Relaxed structures from a DFT study of Mg on Cu's site at the coherent twin boundary on (111) in Cu (Fm-3m)

They can include metastable forms and reference structures, such as a clean host or a free molecule. Learned potentials proposed many of the starting structures, and made any amorphous part.

A guest at one site (Cu191Mg), relaxed in r2SCAN:
192
Lattice="7.5852 -4.3793 0 0 8.7586 0 0 0 33.0426" pbc="T T T"
Cu 5.07 -2.927 2.06
Cu 1.29 -0.745 2.111
Cu 3.803 -0.739 2.07
Cu 6.323 -0.716 2.07
Cu 0 1.49 2.111
Cu 2.515 1.452 2.06
Cu 5.044 1.455 2.07
Cu 3.782 3.64 2.07
Cu 6.295 3.634 2.111
Cu 1.262 3.663 2.07
Cu 2.541 5.834 2.07
Cu 0 5.855 2.06
Cu 6.321 -3.649 4.149
Cu 5.063 -1.462 4.132
Cu 1.264 0.73 4.149
Cu 3.788 0.726 4.132
Cu 6.32 0.736 4.132
Cu 2.522 2.917 4.132
Cu 1.265 5.116 4.132
Cu 3.798 5.105 4.132
Cu 0 7.299 4.149
Cu 2.542 -1.467 4.151
Cu 0 2.935 4.151
Cu 5.043 2.912 4.151
Cu 3.798 -2.193 6.202
Cu 6.322 -2.188 6.202
Cu 0 0 6.207
Cu 2.529 -0.001 6.202
Cu 5.057 0 6.195
Cu 1.263 2.191 6.202
Cu 3.787 2.186 6.202
Cu 6.319 2.19 6.202
Cu 0 4.386 6.202
Cu 2.528 4.379 6.195
Cu 5.056 4.378 6.202
Cu 1.266 6.569 6.202
Cu 5.058 -2.92 8.269
Cu 1.265 -0.73 8.269
Cu 3.793 -0.73 8.266
Cu 6.321 -0.729 8.266
Cu 0 1.46 8.269
Cu 2.527 1.459 8.269
Cu 5.056 1.459 8.266
Cu 3.792 3.649 8.266
Cu 6.32 3.649 8.269
Cu 1.264 3.65 8.266
Cu 0 5.841 8.269
Cu 2.529 5.839 8.266
Cu 3.793 -2.19 10.333
Cu 6.321 -2.189 10.333
Cu 0 0 10.334
Cu 2.529 0 10.333
Cu 5.057 0 10.332
Cu 1.264 2.19 10.333
Cu 3.792 2.19 10.333
Cu 6.321 2.189 10.333
Cu 0 4.379 10.333
Cu 2.528 4.379 10.332
Cu 5.056 4.379 10.333
Cu 1.265 6.569 10.333
Cu 6.321 -3.649 12.393
Cu 2.528 -1.46 12.394
Cu 5.057 -1.46 12.393
Cu 1.264 0.73 12.393
Cu 3.793 0.73 12.393
Cu 6.321 0.73 12.393
Cu 0 2.92 12.394
Cu 2.528 2.92 12.393
Cu 5.057 2.92 12.394
Cu 1.264 5.109 12.393
Cu 3.792 5.109 12.393
Cu 0 7.299 12.393
Cu 5.057 -2.919 14.454
Cu 1.264 -0.73 14.454
Cu 3.793 -0.73 14.455
Cu 6.321 -0.73 14.455
Cu 0 1.46 14.454
Cu 2.529 1.46 14.454
Cu 5.057 1.46 14.455
Cu 1.264 3.649 14.455
Cu 3.793 3.649 14.455
Cu 6.321 3.649 14.454
Cu 0 5.839 14.454
Cu 2.528 5.839 14.455
Cu 3.793 -2.19 16.516
Cu 6.321 -2.19 16.516
Cu 0 0 16.516
Cu 2.528 0 16.516
Cu 5.057 0 16.516
Cu 1.264 2.189 16.516
Cu 3.793 2.19 16.516
Cu 6.321 2.19 16.516
Cu 0 4.379 16.516
Cu 2.528 4.379 16.516
Cu 5.057 4.379 16.516
Cu 1.264 6.569 16.516
Cu 6.321 -3.649 18.577
Cu 2.529 -1.46 18.577
Cu 5.057 -1.46 18.577
Cu 1.264 0.73 18.577
Cu 3.793 0.73 18.577
Cu 6.321 0.73 18.577
Cu 0 2.92 18.577
Cu 2.528 2.92 18.577
Cu 5.057 2.919 18.577
Cu 1.264 5.109 18.577
Cu 3.793 5.109 18.577
Cu 0 7.299 18.577
Cu 5.057 -2.92 20.638
Cu 1.264 -0.73 20.638
Cu 3.793 -0.73 20.638
Cu 6.321 -0.73 20.638
Cu 0 1.46 20.638
Cu 2.528 1.46 20.638
Cu 5.057 1.46 20.638
Cu 1.264 3.65 20.638
Cu 3.792 3.649 20.638
Cu 6.321 3.649 20.638
Cu 0 5.839 20.638
Cu 2.528 5.839 20.638
Cu 3.792 -2.19 22.698
Cu 6.321 -2.189 22.698
Cu 0 0 22.698
Cu 2.529 0 22.698
Cu 5.057 0 22.7
Cu 1.265 2.19 22.698
Cu 3.793 2.19 22.698
Cu 6.321 2.189 22.698
Cu 0 4.379 22.698
Cu 2.528 4.379 22.7
Cu 5.056 4.38 22.698
Cu 1.264 6.568 22.698
Cu 6.32 -3.649 24.763
Cu 2.527 -1.459 24.763
Cu 5.056 -1.459 24.766
Cu 1.265 0.73 24.763
Cu 3.793 0.73 24.766
Cu 6.321 0.729 24.766
Cu 0 2.918 24.763
Cu 2.529 2.92 24.766
Cu 5.058 2.92 24.763
Cu 1.264 5.108 24.766
Cu 3.792 5.11 24.766
Cu 0 7.298 24.763
Cu 3.787 -2.186 26.83
Cu 6.319 -2.19 26.829
Cu 0 0 26.825
Cu 2.529 0.001 26.829
Cu 5.057 0 26.836
Cu 1.266 2.19 26.829
Cu 3.798 2.193 26.83
Cu 6.322 2.188 26.829
Cu 0 4.373 26.83
Cu 2.528 4.379 26.836
Cu 5.056 4.381 26.829
Cu 1.263 6.568 26.829
Cu 5.043 -2.912 28.881
Cu 1.264 -0.73 28.883
Cu 3.788 -0.726 28.899
Cu 6.32 -0.736 28.899
Cu 0 1.46 28.883
Cu 2.542 1.467 28.881
Cu 5.063 1.462 28.899
Cu 1.265 3.643 28.899
Cu 6.321 3.649 28.883
Cu 3.798 3.654 28.899
Cu 0 5.824 28.881
Cu 2.522 5.841 28.899
Cu 6.295 -3.634 30.92
Cu 1.29 0.745 30.92
Cu 0 7.269 30.92
Cu 2.515 -1.452 30.971
Cu 5.044 -1.455 30.962
Cu 3.803 0.739 30.962
Cu 6.323 0.716 30.962
Cu 0 2.904 30.971
Cu 2.541 2.924 30.962
Cu 5.07 2.927 30.971
Cu 1.262 5.096 30.962
Cu 3.782 5.118 30.962
Cu 3.793 -2.19 33.037
Cu 6.298 -2.15 33.037
Mg 0 0 33.037
Cu 2.575 0 33.037
Cu 5.057 0 33.037
Cu 6.298 2.15 33.037
Cu 1.287 2.23 33.037
Cu 3.793 2.19 33.037
Cu 0 4.379 33.037
Cu 2.528 4.379 33.037
Cu 5.011 4.379 33.037
Cu 1.287 6.529 33.037
